Relaxed surfaces of VAl4 (C2/m)

Miller indices refer to the conventional cell with roughly a = 45.1 Å, b = 5.3 Å, c = 4.9 Å, beta = 89.7°. A slab's termination, or an adsorbate's site, needn't be the most stable one. Unless it was free, the lattice is the bulk crystal's, which may come from another functional.

A (111) slab (192 Al and 48 V atoms), relaxed in r2SCAN:
240
Lattice="14.4723 0 0 -5.059 22.7449 0 0 0 25.373" pbc="T T F"
Al -0.41 15.245 7.332
Al 6.826 15.245 7.332
Al 0.152 1.515 7.441
Al 7.388 1.515 7.441
Al 0.691 19.598 7.601
Al 7.927 19.598 7.601
Al 1.509 6.124 7.735
Al 8.745 6.124 7.735
V 1.28 12.862 7.678
V 8.516 12.862 7.678
Al 2.86 10.703 7.791
Al 10.096 10.703 7.791
Al 2.453 17.43 7.903
Al 9.689 17.43 7.903
Al -3.565 21.928 7.913
Al 3.671 21.928 7.913
Al 3.163 3.914 7.972
Al 10.4 3.914 7.972
Al 4.824 1.812 8.195
Al 12.06 1.812 8.195
Al 4.425 8.555 8.209
Al 11.661 8.555 8.209
V -2.975 15.209 8.232
V 4.261 15.209 8.232
Al -1.908 19.744 8.316
Al 5.329 19.744 8.316
Al -1.352 12.97 8.383
Al 5.884 12.97 8.383
Al -1.069 6.279 8.484
Al 6.167 6.279 8.484
Al 0.213 10.654 8.647
Al 7.449 10.654 8.647
Al 1.143 22 8.743
Al 8.38 22 8.743
V 0.639 3.914 8.84
V 7.876 3.914 8.84
V -0.089 17.444 8.857
V 7.147 17.444 8.857
Al 1.596 15.218 9.044
Al 8.832 15.218 9.044
Al 1.82 8.475 9.078
Al 9.056 8.475 9.078
Al 2.127 1.666 9.217
Al 9.363 1.666 9.217
Al 3.296 12.951 9.303
Al 10.532 12.951 9.303
V 2.721 19.695 9.333
V 9.958 19.695 9.333
V 3.555 6.22 9.431
V 10.791 6.22 9.431
Al -2.733 17.563 9.612
Al 4.503 17.563 9.612
Al -1.409 22.223 9.595
Al 5.827 22.223 9.595
Al 5.227 4.088 9.715
Al 12.463 4.088 9.715
Al -2.369 10.771 9.697
Al 4.867 10.771 9.697
V -0.732 8.543 10.022
V 6.504 8.543 10.022
Al -1.036 15.272 9.994
Al 6.2 15.272 9.994
Al 6.756 1.718 10.143
Al 13.992 1.718 10.143
Al 0.902 6.322 10.341
Al 8.138 6.322 10.341
Al 0.579 13.041 10.295
Al 7.815 13.041 10.295
Al 0.147 19.819 10.262
Al 7.383 19.819 10.262
V 2.242 10.838 10.601
V 9.478 10.838 10.601
Al 1.867 17.551 10.595
Al 9.103 17.551 10.595
Al -4.08 22.119 10.603
Al 3.157 22.119 10.603
Al 2.567 4.051 10.686
Al 9.803 4.051 10.686
Al 3.852 8.618 10.89
Al 11.088 8.618 10.89
Al 3.544 15.356 10.898
Al 10.781 15.356 10.898
Al 4.153 1.852 11.068
Al 11.389 1.852 11.068
Al -2.437 19.918 11.092
Al 4.799 19.918 11.092
Al 5.529 6.412 11.214
Al 12.766 6.412 11.214
V -2.049 13.12 11.18
V 5.188 13.12 11.18
Al -0.096 4.149 11.548
Al 7.141 4.149 11.548
Al -0.403 10.9 11.467
Al 6.833 10.9 11.467
Al -0.791 17.649 11.476
Al 6.445 17.649 11.476
Al 0.559 22.236 11.565
Al 7.795 22.236 11.565
Al 1.232 8.684 11.798
Al 8.468 8.684 11.798
V 0.906 15.409 11.779
V 8.142 15.409 11.779
Al 1.486 1.821 11.995
Al 8.722 1.821 11.995
Al 2.139 19.944 11.998
Al 9.375 19.944 11.998
Al 2.887 6.446 12.114
Al 10.123 6.446 12.114
Al 2.538 13.201 12.072
Al 9.775 13.201 12.072
V 4.57 4.263 12.419
V 11.806 4.263 12.419
Al 4.18 10.982 12.394
Al 11.416 10.982 12.394
V -3.404 17.715 12.364
V 3.833 17.715 12.364
Al -2.009 22.275 12.444
Al 5.228 22.275 12.444
Al -1.416 8.754 12.689
Al 5.82 8.754 12.689
Al -1.742 15.486 12.684
Al 5.495 15.486 12.684
Al 6.087 1.966 12.929
Al 13.323 1.966 12.929
V 0.246 6.525 13.009
V 7.482 6.525 13.009
Al -0.101 13.258 12.979
Al 7.135 13.258 12.979
V -0.491 19.978 12.954
V 6.745 19.978 12.954
Al 1.54 11.039 13.301
Al 8.776 11.039 13.301
Al 1.191 17.795 13.259
Al 8.428 17.795 13.259
Al 1.94 4.297 13.375
Al 9.176 4.297 13.375
Al -4.644 22.42 13.378
Al 2.593 22.42 13.378
V 3.172 8.832 13.594
V 10.409 8.832 13.594
Al 2.847 15.556 13.575
Al 10.083 15.556 13.575
Al 3.52 2.005 13.808
Al 10.756 2.005 13.808
Al -3.062 20.092 13.825
Al 4.174 20.092 13.825
Al 4.87 6.591 13.897
Al 12.106 6.591 13.897
Al -2.754 13.341 13.906
Al 4.482 13.341 13.906
V -1.109 11.121 14.193
V 6.127 11.121 14.193
Al -1.451 17.829 14.159
Al 5.785 17.829 14.159
Al -0.72 4.323 14.281
Al 6.516 4.323 14.281
Al -0.074 22.389 14.305
Al 7.162 22.389 14.305
Al 0.534 8.885 14.475
Al 7.77 8.885 14.475
Al 0.227 15.622 14.483
Al 7.463 15.622 14.483
Al 1.511 20.189 14.687
Al 8.748 20.189 14.687
Al 0.922 2.121 14.77
Al 8.158 2.121 14.77
Al 2.211 6.689 14.778
Al 9.447 6.689 14.778
V 1.837 13.403 14.772
V 9.073 13.403 14.772
Al 3.177 17.919 15.032
Al 10.413 17.919 15.032
Al 3.931 4.422 15.111
Al 11.167 4.422 15.111
Al 3.5 11.2 15.078
Al 10.736 11.2 15.078
Al -2.677 22.522 15.23
Al 4.559 22.522 15.23
Al 5.115 8.968 15.379
Al 12.351 8.968 15.379
V -2.425 15.697 15.351
V 4.811 15.697 15.351
Al -0.789 13.47 15.676
Al 6.447 13.47 15.676
Al -1.148 20.152 15.659
Al 6.088 20.152 15.659
Al 5.488 2.018 15.778
Al 12.724 2.018 15.778
Al -0.424 6.678 15.761
Al 6.812 6.678 15.761
V 0.524 18.021 15.942
V 7.76 18.021 15.942
V 1.357 4.545 16.04
V 8.593 4.545 16.04
Al 0.783 11.29 16.07
Al 8.019 11.29 16.07
Al 1.952 22.575 16.156
Al 9.188 22.575 16.156
Al 2.482 9.022 16.329
Al 9.719 9.022 16.329
Al 2.259 15.765 16.295
Al 9.495 15.765 16.295
V 4.167 6.797 16.516
V 11.404 6.797 16.516
V -3.797 20.327 16.533
V 3.439 20.327 16.533
Al 2.935 2.24 16.63
Al 10.171 2.24 16.63
Al 3.866 13.587 16.726
Al 11.102 13.587 16.726
Al -2.089 17.961 16.889
Al 5.147 17.961 16.889
Al -1.806 11.27 16.99
Al 5.43 11.27 16.99
Al 5.986 4.497 17.057
Al 13.222 4.497 17.057
V -0.182 9.032 17.141
V 7.054 9.032 17.141
Al -0.346 15.685 17.164
Al 6.89 15.685 17.164
Al -0.745 22.429 17.178
Al 6.491 22.429 17.178
Al 0.915 20.326 17.401
Al 8.151 20.326 17.401
Al 0.408 2.312 17.46
Al 7.644 2.312 17.46
Al 1.626 6.81 17.47
Al 8.862 6.81 17.47
Al 1.218 13.538 17.582
Al 8.455 13.538 17.582
Al 2.57 18.116 17.638
Al 9.806 18.116 17.638
V 2.799 11.379 17.695
V 10.035 11.379 17.695
Al 3.387 4.643 17.772
Al 10.623 4.643 17.772
Al -3.31 22.726 17.932
Al 3.926 22.726 17.932
Al 4.489 8.995 18.041
Al 11.725 8.995 18.041

A (111) slab (192 Al and 48 V atoms), relaxed in r2SCAN with the first 94 atoms held:
240
Lattice="14.4723 0 0 -5.059 22.7449 0 0 0 25.7505" pbc="T T F"
Al 0.962 6.362 10.894
Al 8.198 6.362 10.894
Al 0.554 13.071 10.876
Al 7.79 13.071 10.876
Al 0.18 19.787 10.856
Al 7.417 19.787 10.856
Al 2.612 4.123 11.223
Al 9.848 4.123 11.223
V 2.223 10.854 11.182
V 9.459 10.854 11.182
Al 1.811 17.54 11.17
Al 9.047 17.54 11.17
Al -4.032 22.117 11.279
Al 3.204 22.117 11.279
Al 3.893 8.648 11.491
Al 11.129 8.648 11.491
Al 3.487 15.343 11.464
Al 10.723 15.343 11.464
Al 4.175 1.874 11.676
Al 11.412 1.874 11.676
Al -2.468 19.868 11.732
Al 4.768 19.868 11.732
Al 5.569 6.451 11.785
Al 12.805 6.451 11.785
V -2.08 13.137 11.773
V 5.157 13.137 11.773
Al -0.037 4.204 12.099
Al 7.199 4.204 12.099
Al -0.41 10.92 12.08
Al 6.826 10.92 12.08
Al -0.818 17.629 12.061
Al 6.418 17.629 12.061
Al 0.557 22.213 12.218
Al 7.794 22.213 12.218
Al 1.258 8.702 12.388
Al 8.494 8.702 12.388
V 0.852 15.394 12.368
V 8.088 15.394 12.368
Al 1.512 1.85 12.584
Al 8.749 1.85 12.584
Al 2.111 19.909 12.62
Al 9.347 19.909 12.62
Al 2.93 6.487 12.692
Al 10.166 6.487 12.692
Al 2.521 13.196 12.673
Al 9.757 13.196 12.673
V 4.62 4.315 12.972
V 11.856 4.315 12.972
Al 4.192 10.987 12.978
Al 11.428 10.987 12.978
V -3.455 17.684 12.963
V 3.781 17.684 12.963
Al -2.037 22.244 13.103
Al 5.2 22.244 13.103
Al -1.379 8.773 13.286
Al 5.857 8.773 13.286
Al -1.779 15.468 13.265
Al 5.458 15.468 13.265
Al 6.115 1.997 13.448
Al 13.351 1.997 13.448
V 0.297 6.557 13.588
V 7.533 6.557 13.588
Al -0.113 13.253 13.573
Al 7.123 13.253 13.573
V -0.541 19.926 13.578
V 6.695 19.926 13.578
Al 1.968 4.331 13.931
Al 9.204 4.331 13.931
Al 1.557 11.045 13.878
Al 8.793 11.045 13.878
Al 1.149 17.754 13.859
Al 8.385 17.754 13.859
Al -4.67 22.391 13.967
Al 2.566 22.391 13.967
V 3.226 8.846 14.183
V 10.463 8.846 14.183
Al 2.821 15.539 14.163
Al 10.057 15.539 14.163
Al 3.521 2.027 14.333
Al 10.757 2.027 14.333
Al 4.897 6.612 14.489
Al 12.133 6.612 14.489
Al -2.747 13.32 14.471
Al 4.489 13.32 14.471
Al -3.121 20.036 14.452
Al 4.115 20.036 14.452
Al -0.689 4.372 14.819
Al 6.547 4.372 14.819
V -1.078 11.104 14.778
V 6.158 11.104 14.778
Al -1.491 17.789 14.766
Al 5.746 17.789 14.766
Al -0.097 22.366 14.875
Al 7.139 22.366 14.875
Al 3.861 12.92 7.323
Al 11.097 12.92 7.323
V -1.703 10.59 7.68
V 5.533 10.59 7.68
Al -2.153 17.248 7.656
Al 5.083 17.248 7.656
Al -0.086 8.453 7.805
Al 7.15 8.453 7.805
Al -0.499 15.159 7.893
Al 6.737 15.159 7.893
Al 0.178 1.524 8.047
Al 7.415 1.524 8.047
Al 1.475 6.294 8.211
Al 8.712 6.294 8.211
V 1.308 12.944 8.235
V 8.545 12.944 8.235
Al 0.773 19.622 8.206
Al 8.009 19.622 8.206
Al 2.921 10.661 8.363
Al 10.157 10.661 8.363
Al 2.505 17.459 8.426
Al 9.741 17.459 8.426
Al 3.207 3.965 8.526
Al 10.443 3.965 8.526
Al 4.516 8.348 8.631
Al 11.752 8.348 8.631
Al -3.538 21.939 8.567
Al 3.699 21.939 8.567
Al 4.846 1.815 8.806
Al 12.082 1.815 8.806
V -3.047 15.115 8.832
V 4.189 15.115 8.832
Al -1.917 19.702 8.936
Al 5.32 19.702 8.936
Al -1.373 12.949 9.019
Al 5.863 12.949 9.019
Al -1.078 6.204 9.063
Al 6.158 6.204 9.063
Al 0.341 10.685 9.298
Al 7.578 10.685 9.298
V 0.699 3.953 9.409
V 7.935 3.953 9.409
V -0.136 17.461 9.391
V 7.1 17.461 9.391
Al 1.174 22.015 9.393
Al 8.41 22.015 9.393
Al 1.561 15.265 9.599
Al 8.797 15.265 9.599
Al 1.93 8.509 9.679
Al 9.166 8.509 9.679
Al 2.17 1.692 9.799
Al 9.406 1.692 9.799
V 3.593 6.246 9.994
V 10.829 6.246 9.994
Al 3.232 12.985 9.987
Al 10.468 12.985 9.987
V 2.752 19.714 9.994
V 9.988 19.714 9.994
Al -1.38 22.234 10.234
Al 5.857 22.234 10.234
Al 5.255 4.082 10.309
Al 12.491 4.082 10.309
Al -2.375 10.773 10.291
Al 4.861 10.773 10.291
Al -2.795 17.537 10.278
Al 4.441 17.537 10.278
V -0.69 8.587 10.601
V 6.546 8.587 10.601
Al -1.089 15.279 10.578
Al 6.147 15.279 10.578
Al 6.795 1.721 10.734
Al 14.032 1.721 10.734
Al 0.198 15.583 15.036
Al 7.434 15.583 15.036
Al 0.587 8.912 15.084
Al 7.823 8.912 15.084
Al 0.92 2.12 15.317
Al 8.156 2.12 15.317
V 1.847 13.395 15.335
V 9.083 13.395 15.335
Al 1.478 20.157 15.312
Al 8.714 20.157 15.312
Al 2.216 6.719 15.355
Al 9.452 6.719 15.355
Al 3.957 4.393 15.662
Al 11.194 4.393 15.662
Al 3.522 11.167 15.675
Al 10.758 11.167 15.675
Al 3.069 17.869 15.761
Al 10.306 17.869 15.761
Al -2.7 22.502 15.809
Al 4.537 22.502 15.809
V -2.473 15.683 15.949
V 4.763 15.683 15.949
Al 5.116 8.998 16.082
Al 12.352 8.998 16.082
Al 5.489 2.012 16.297
Al 12.725 2.012 16.297
Al -0.713 13.449 16.293
Al 6.523 13.449 16.293
Al -1.174 20.159 16.275
Al 6.062 20.159 16.275
Al -0.41 6.707 16.36
Al 6.826 6.707 16.36
V 0.431 18.014 16.5
V 7.667 18.014 16.5
V 1.372 4.552 16.592
V 8.608 4.552 16.592
Al 0.94 11.311 16.734
Al 8.176 11.311 16.734
Al 1.914 22.567 16.746
Al 9.15 22.567 16.746
Al 2.145 15.621 16.888
Al 9.381 15.621 16.888
Al 2.556 9.016 16.997
Al 9.792 9.016 16.997
V 4.142 6.703 17.069
V 11.378 6.703 17.069
V -3.803 20.331 17.139
V 3.433 20.331 17.139
Al 2.937 2.201 17.184
Al 10.173 2.201 17.184
Al 3.918 13.381 17.16
Al 11.154 13.381 17.16
Al -2.155 17.978 17.435
Al 5.081 17.978 17.435
Al 5.986 4.472 17.603
Al 13.222 4.472 17.603
Al -1.723 11.225 17.582
Al 5.513 11.225 17.582
Al -0.463 15.841 17.636
Al 6.773 15.841 17.636
V -0.071 9.065 17.707
V 7.165 9.065 17.707
Al -0.755 22.446 17.731
Al 6.481 22.446 17.731
Al 0.399 2.32 18.01
Al 7.636 2.32 18.01
Al 0.916 20.32 18.008
Al 8.152 20.32 18.008
Al 1.652 6.79 18.054
Al 8.888 6.79 18.054
Al 3.402 4.555 18.354
Al 10.638 4.555 18.354
Al -3.338 22.73 18.511
Al 3.899 22.73 18.511

A (80-1) slab (192 Al and 48 V atoms), relaxed in r2SCAN with the first 100 atoms held:
240
Lattice="10.6722 0 0 -2.6681 30.1545 0 0 0 27.1408" pbc="T T F"
Al 2.668 12.308 11.297
Al 8.004 12.308 11.297
V 0 12.4 11.299
V 5.336 12.4 11.299
Al -1.336 27.052 11.422
Al 1.336 27.052 11.422
Al 4 27.052 11.422
Al 6.672 27.052 11.422
Al 0 14.992 11.699
V 2.668 14.974 11.69
Al 5.336 14.992 11.699
V 8.004 14.974 11.69
Al -1.334 29.674 11.826
Al 1.334 29.674 11.826
Al 4.002 29.674 11.826
Al 6.67 29.674 11.826
V 0 17.599 12.096
Al 2.668 17.583 12.084
V 5.336 17.599 12.096
Al 8.004 17.583 12.084
Al 1.309 2.158 12.207
Al 4.027 2.158 12.207
Al 6.645 2.158 12.207
Al 9.364 2.158 12.207
Al 1.315 4.947 12.505
Al 4.021 4.947 12.505
Al 6.651 4.947 12.505
Al 9.357 4.947 12.505
Al 0 20.21 12.482
V 2.668 20.203 12.478
Al 5.336 20.21 12.482
V 8.004 20.203 12.478
Al 1.315 7.929 12.846
Al 4.021 7.929 12.846
Al 6.651 7.929 12.846
Al 9.357 7.929 12.846
V 0 22.828 12.874
Al 2.668 22.82 12.87
V 5.336 22.828 12.874
Al 8.004 22.82 12.87
Al 1.309 10.718 13.145
Al 4.027 10.718 13.145
Al 6.645 10.718 13.145
Al 9.364 10.718 13.145
Al 0 25.448 13.268
V 2.668 25.431 13.256
Al 5.336 25.448 13.268
V 8.004 25.431 13.256
Al 1.334 13.356 13.526
Al 4.002 13.356 13.526
Al 6.67 13.356 13.526
Al 9.338 13.356 13.526
Al 2.668 28.039 13.653
Al 8.004 28.039 13.653
V 0 28.057 13.662
V 5.336 28.057 13.662
Al -1.332 15.979 13.929
Al 1.332 15.979 13.929
Al 4.004 15.979 13.929
Al 6.668 15.979 13.929
V 0 0.476 14.053
V 5.336 0.476 14.053
Al 2.668 0.568 14.054
Al 8.004 0.568 14.054
Al -1.334 18.597 14.318
Al 1.334 18.597 14.318
Al 4.002 18.597 14.318
Al 6.67 18.597 14.318
Al 0 3.335 14.394
Al 5.336 3.335 14.394
Al 2.668 3.417 14.385
Al 8.004 3.417 14.385
Al 2.668 6.24 14.645
Al 8.004 6.24 14.645
Al 0 6.322 14.635
Al 5.336 6.322 14.635
Al -1.334 21.215 14.712
Al 1.334 21.215 14.712
Al 4.002 21.215 14.712
Al 6.67 21.215 14.712
Al 2.668 9.089 14.975
Al 8.004 9.089 14.975
V 0 9.181 14.976
V 5.336 9.181 14.976
Al -1.336 23.833 15.1
Al 1.336 23.833 15.1
Al 4 23.833 15.1
Al 6.672 23.833 15.1
Al 0 11.773 15.377
V 2.668 11.755 15.368
Al 5.336 11.773 15.377
V 8.004 11.755 15.368
Al -1.334 26.455 15.504
Al 1.334 26.455 15.504
Al 4.002 26.455 15.504
Al 6.67 26.455 15.504
V 0 14.38 15.774
Al 2.668 14.364 15.761
V 5.336 14.38 15.774
Al 8.004 14.364 15.761
Al 2.686 12.867 7.292
Al 8.022 12.867 7.292
Al 0.017 12.76 7.385
Al 5.353 12.76 7.385
Al 2.663 15.604 7.558
Al 7.999 15.604 7.558
V 0.006 15.597 7.7
V 5.342 15.597 7.7
Al -0.002 18.268 7.849
Al 5.335 18.268 7.849
V 2.643 18.189 8.09
V 7.98 18.189 8.09
Al 2.651 20.839 8.228
Al 7.987 20.839 8.228
V 0.006 20.825 8.478
V 5.342 20.825 8.478
Al 0.013 23.457 8.634
Al 5.349 23.457 8.634
V 2.657 23.43 8.863
V 7.993 23.43 8.863
Al 2.673 26.078 9.038
Al 8.009 26.078 9.038
Al 1.342 11.134 9.183
Al 4.006 11.137 9.183
Al 6.678 11.134 9.183
Al 9.342 11.137 9.183
V 0.028 26.056 9.262
V 5.364 26.056 9.262
Al 0.005 28.735 9.421
Al 5.342 28.735 9.421
Al 1.335 13.96 9.507
Al 4.014 13.967 9.503
Al 6.671 13.96 9.507
Al 9.35 13.967 9.503
V 2.67 28.677 9.656
V 8.006 28.677 9.656
Al -0.007 1.216 9.837
Al 5.33 1.216 9.837
Al -1.344 16.605 9.845
Al 1.326 16.603 9.846
Al 3.993 16.605 9.845
Al 6.662 16.603 9.846
V 2.644 1.184 10.088
V 7.981 1.184 10.088
Al 2.672 3.918 10.132
Al 8.008 3.918 10.132
Al 4.03 6.391 10.234
Al 9.366 6.391 10.234
Al -1.341 19.216 10.224
Al 1.332 19.213 10.232
Al 3.996 19.216 10.224
Al 6.668 19.213 10.232
Al 1.311 6.421 10.251
Al 6.647 6.421 10.251
V 0.009 3.869 10.466
V 5.345 3.869 10.466
Al 2.678 8.847 10.474
Al 8.014 8.847 10.474
Al -1.334 21.825 10.623
Al 1.33 21.824 10.626
Al 4.002 21.825 10.623
Al 6.666 21.824 10.626
Al 0.005 9.406 10.805
Al 5.341 9.406 10.805
Al -1.331 24.44 11.02
Al 1.34 24.439 11.023
Al 4.005 24.44 11.02
Al 6.676 24.439 11.023
Al -1.344 29.081 15.856
Al 1.344 29.079 15.856
Al 3.992 29.081 15.856
Al 6.68 29.079 15.856
Al 1.327 1.761 16.202
Al 4.011 1.761 16.205
Al 6.663 1.761 16.202
Al 9.347 1.761 16.205
Al 0.001 16.991 16.152
V 2.669 16.989 16.205
Al 5.337 16.991 16.152
V 8.005 16.989 16.205
Al 1.346 4.615 16.512
Al 3.985 4.624 16.512
Al 6.682 4.615 16.512
Al 9.321 4.624 16.512
Al 2.668 19.608 16.539
Al 8.004 19.608 16.539
V 0 19.603 16.588
V 5.336 19.603 16.588
Al 1.325 7.389 16.766
Al 4.007 7.393 16.771
Al 6.661 7.389 16.766
Al 9.343 7.393 16.771
Al 0 22.243 16.934
Al 5.336 22.243 16.934
V 2.668 22.213 16.974
V 8.004 22.213 16.974
Al 1.348 10.081 17.158
Al 3.992 10.083 17.161
Al 6.684 10.081 17.158
Al 9.328 10.083 17.161
Al 2.667 24.865 17.341
Al 8.003 24.865 17.341
V -0.001 24.838 17.38
V 5.335 24.838 17.38
Al 1.331 12.741 17.541
Al 4.004 12.742 17.541
Al 6.667 12.741 17.541
Al 9.341 12.742 17.541
V 2.668 27.419 17.708
V 8.004 27.419 17.708
Al 0 27.569 17.718
Al 5.336 27.569 17.718
Al -0.004 0.106 18.021
Al 5.332 0.106 18.021
Al 2.662 0.24 18.012
Al 7.998 0.24 18.012
Al -1.333 15.368 17.958
Al 1.335 15.367 17.957
Al 4.003 15.368 17.958
Al 6.671 15.367 17.957
Al -1.334 18.004 18.358
Al 1.334 18.004 18.357
Al 4.002 18.004 18.358
Al 6.67 18.004 18.357
Al -1.333 20.636 18.735
Al 1.332 20.637 18.735
Al 4.004 20.636 18.735
Al 6.669 20.637 18.735
Al -1.34 23.28 19.142
Al 1.338 23.28 19.142
Al 3.996 23.28 19.142
Al 6.674 23.28 19.142
Al -1.319 25.996 19.553
Al 1.321 25.996 19.554
Al 4.017 25.996 19.553
Al 6.657 25.996 19.554
Al -1.345 28.789 19.874
Al 1.332 28.786 19.876
Al 3.991 28.789 19.874
Al 6.668 28.786 19.876

A (20-1) slab (192 Al and 48 V atoms), relaxed in r2SCAN:
240
Lattice="10.6722 0 0 -2.6681 23.2782 0 0 0 28.555" pbc="T T F"
Al -1.321 18.123 7.201
Al 1.317 18.124 7.2
Al 4.015 18.123 7.201
Al 6.653 18.124 7.2
Al -0.014 10.961 7.619
Al 5.323 10.961 7.619
Al 0.002 22.6 7.623
Al 5.338 22.6 7.623
V 2.643 10.717 7.716
V 7.979 10.717 7.716
Al 2.67 22.48 7.7
Al 8.006 22.48 7.7
Al 1.355 3.986 7.969
Al 3.989 3.989 7.97
Al 6.691 3.986 7.969
Al 9.325 3.989 7.97
Al -1.325 15.488 8.117
Al 1.319 15.492 8.118
Al 4.011 15.488 8.117
Al 6.655 15.492 8.118
Al 2.67 8.189 8.367
Al 8.006 8.189 8.367
V 0.014 8.455 8.541
V 5.35 8.455 8.541
Al -0.002 19.987 8.598
Al 5.334 19.987 8.598
V 2.666 19.835 8.775
V 8.002 19.835 8.775
Al -1.37 12.859 8.941
Al 1.346 12.87 8.948
Al 3.966 12.859 8.941
Al 6.682 12.87 8.948
Al 1.332 1.361 8.954
Al 4.005 1.364 8.952
Al 6.668 1.361 8.954
Al 9.341 1.364 8.952
Al 0.004 5.931 9.286
Al 5.34 5.931 9.286
V 2.673 5.847 9.474
V 8.009 5.847 9.474
Al 2.666 17.337 9.569
Al 8.002 17.337 9.569
V -0.002 17.353 9.615
V 5.334 17.353 9.615
Al 1.334 10.327 9.989
Al 3.993 10.329 10.002
Al 6.67 10.327 9.989
Al 9.329 10.329 10.002
Al -1.351 21.914 10.061
Al 1.349 21.915 10.061
Al 3.986 21.914 10.061
Al 6.685 21.915 10.061
V 0 3.44 10.311
V 5.336 3.44 10.311
Al 2.668 3.379 10.356
Al 8.004 3.379 10.356
Al -0.004 14.825 10.434
V 2.664 14.794 10.43
Al 5.332 14.825 10.434
V 8 14.794 10.43
Al 1.351 7.843 10.895
Al 4.003 7.844 10.891
Al 6.687 7.843 10.895
Al 9.339 7.844 10.891
Al -1.354 19.308 11.067
Al 1.352 19.309 11.068
Al 3.982 19.308 11.067
Al 6.688 19.309 11.068
Al 0 0.817 11.327
Al 2.669 0.773 11.345
Al 5.336 0.817 11.327
Al 8.005 0.773 11.345
V -0.004 12.325 11.37
Al 2.663 12.309 11.37
V 5.332 12.325 11.37
Al 7.999 12.309 11.37
Al 1.336 5.378 11.807
Al 4.005 5.377 11.806
Al 6.672 5.378 11.807
Al 9.341 5.377 11.806
Al -1.333 16.79 11.967
Al 1.327 16.789 11.967
Al 4.003 16.79 11.967
Al 6.663 16.789 11.967
Al 0.002 9.819 12.35
Al 5.338 9.819 12.35
V 2.67 9.819 12.376
V 8.006 9.819 12.376
Al 0 21.448 12.422
Al 5.336 21.448 12.422
Al 2.668 21.367 12.475
Al 8.004 21.367 12.475
Al 1.316 2.889 12.738
Al 4.023 2.89 12.739
Al 6.652 2.889 12.738
Al 9.359 2.89 12.739
Al -1.335 14.281 12.855
Al 1.329 14.281 12.856
Al 4.001 14.281 12.855
Al 6.665 14.281 12.856
V 0.003 7.349 13.305
Al 2.672 7.329 13.29
V 5.339 7.349 13.305
Al 8.008 7.329 13.29
Al -0.002 18.78 13.44
Al 5.334 18.78 13.44
V 2.667 18.694 13.477
V 8.003 18.694 13.477
Al 1.319 0.295 13.747
Al 4.019 0.296 13.747
Al 6.655 0.295 13.747
Al 9.355 0.296 13.747
Al -1.341 11.793 13.798
Al 1.336 11.794 13.801
Al 3.995 11.793 13.798
Al 6.672 11.794 13.801
Al 0.002 4.876 14.198
V 2.67 4.86 14.224
Al 5.338 4.876 14.198
V 8.007 4.86 14.224
V -0.002 16.236 14.331
V 5.334 16.236 14.331
Al 2.666 16.22 14.357
Al 8.002 16.22 14.357
Al 1.332 9.302 14.754
Al 4.009 9.303 14.757
Al 6.668 9.302 14.754
Al 9.345 9.303 14.757
Al -1.351 20.8 14.808
Al 1.349 20.8 14.808
Al 3.985 20.8 14.808
Al 6.685 20.8 14.808
Al 2.67 2.316 15.115
Al 8.006 2.316 15.115
V 0.001 2.401 15.078
V 5.337 2.401 15.078
V 2.665 13.747 15.25
V 8.001 13.747 15.25
Al -0.004 13.766 15.265
Al 5.332 13.766 15.265
Al 1.339 6.814 15.699
Al 4.003 6.814 15.7
Al 6.675 6.814 15.699
Al 9.34 6.814 15.7
Al -1.355 18.206 15.816
Al 1.352 18.206 15.817
Al 3.981 18.206 15.816
Al 6.689 18.206 15.817
Al 0 22.926 16.133
Al 5.336 22.926 16.133
Al 2.668 23.007 16.08
Al 8.005 23.007 16.08
V -0.002 11.277 16.179
Al 2.666 11.277 16.206
V 5.335 11.277 16.179
Al 8.002 11.277 16.206
Al 1.341 4.306 16.588
Al 4.001 4.306 16.588
Al 6.677 4.306 16.588
Al 9.337 4.306 16.588
Al -1.337 15.718 16.749
Al 1.332 15.718 16.748
Al 4 15.718 16.749
Al 6.668 15.718 16.748
Al 0.005 8.787 17.185
V 2.672 8.77 17.185
Al 5.341 8.787 17.185
V 8.008 8.77 17.185
Al -0.001 20.322 17.21
Al 2.668 20.278 17.228
Al 5.335 20.322 17.21
Al 8.004 20.278 17.228
Al 1.317 1.786 17.487
Al 4.022 1.787 17.488
Al 6.653 1.786 17.487
Al 9.359 1.787 17.488
Al -1.335 13.251 17.664
Al 1.317 13.252 17.66
Al 4.001 13.251 17.664
Al 6.653 13.252 17.66
V 0.004 6.301 18.125
Al 2.672 6.271 18.121
V 5.34 6.301 18.125
Al 8.009 6.271 18.121
Al 0 17.717 18.199
V 2.668 17.656 18.244
Al 5.336 17.717 18.199
V 8.004 17.656 18.244
Al -1.349 22.459 18.495
Al 1.351 22.459 18.495
Al 3.987 22.459 18.495
Al 6.687 22.459 18.495
Al 1.334 10.769 18.567
Al 4.011 10.766 18.553
Al 6.67 10.769 18.567
Al 9.347 10.766 18.553
V 2.67 3.743 18.94
V 8.007 3.743 18.94
Al 0.002 3.759 18.986
Al 5.339 3.759 18.986
V -0.005 15.248 19.081
V 5.331 15.248 19.081
Al 2.664 15.164 19.269
Al 8 15.164 19.269
Al 1.322 8.226 19.607
Al 4.038 8.236 19.614
Al 6.658 8.226 19.607
Al 9.374 8.236 19.614
Al -1.337 19.732 19.603
Al 1.336 19.735 19.601
Al 3.999 19.732 19.603
Al 6.672 19.735 19.601
V 0.002 1.261 19.78
V 5.338 1.261 19.78
Al 2.67 1.108 19.957
Al 8.007 1.108 19.957
V 2.654 12.641 20.014
V 7.99 12.641 20.014
Al -0.002 12.906 20.188
Al 5.334 12.906 20.188
Al 1.349 5.604 20.437
Al 3.994 5.607 20.438
Al 6.685 5.604 20.437
Al 9.33 5.607 20.438
Al -1.321 17.107 20.585
Al 1.313 17.11 20.586
Al 4.016 17.107 20.585
Al 6.649 17.11 20.586
V 0.025 10.379 20.839
V 5.361 10.379 20.839
Al 2.682 10.134 20.936
Al 8.018 10.134 20.936
Al -0.002 21.774 20.932
Al 5.334 21.774 20.932
Al 2.667 21.894 20.855
Al 8.003 21.894 20.855
Al 1.351 2.972 21.355
Al 3.989 2.973 21.354
Al 6.687 2.972 21.355
Al 9.325 2.973 21.354
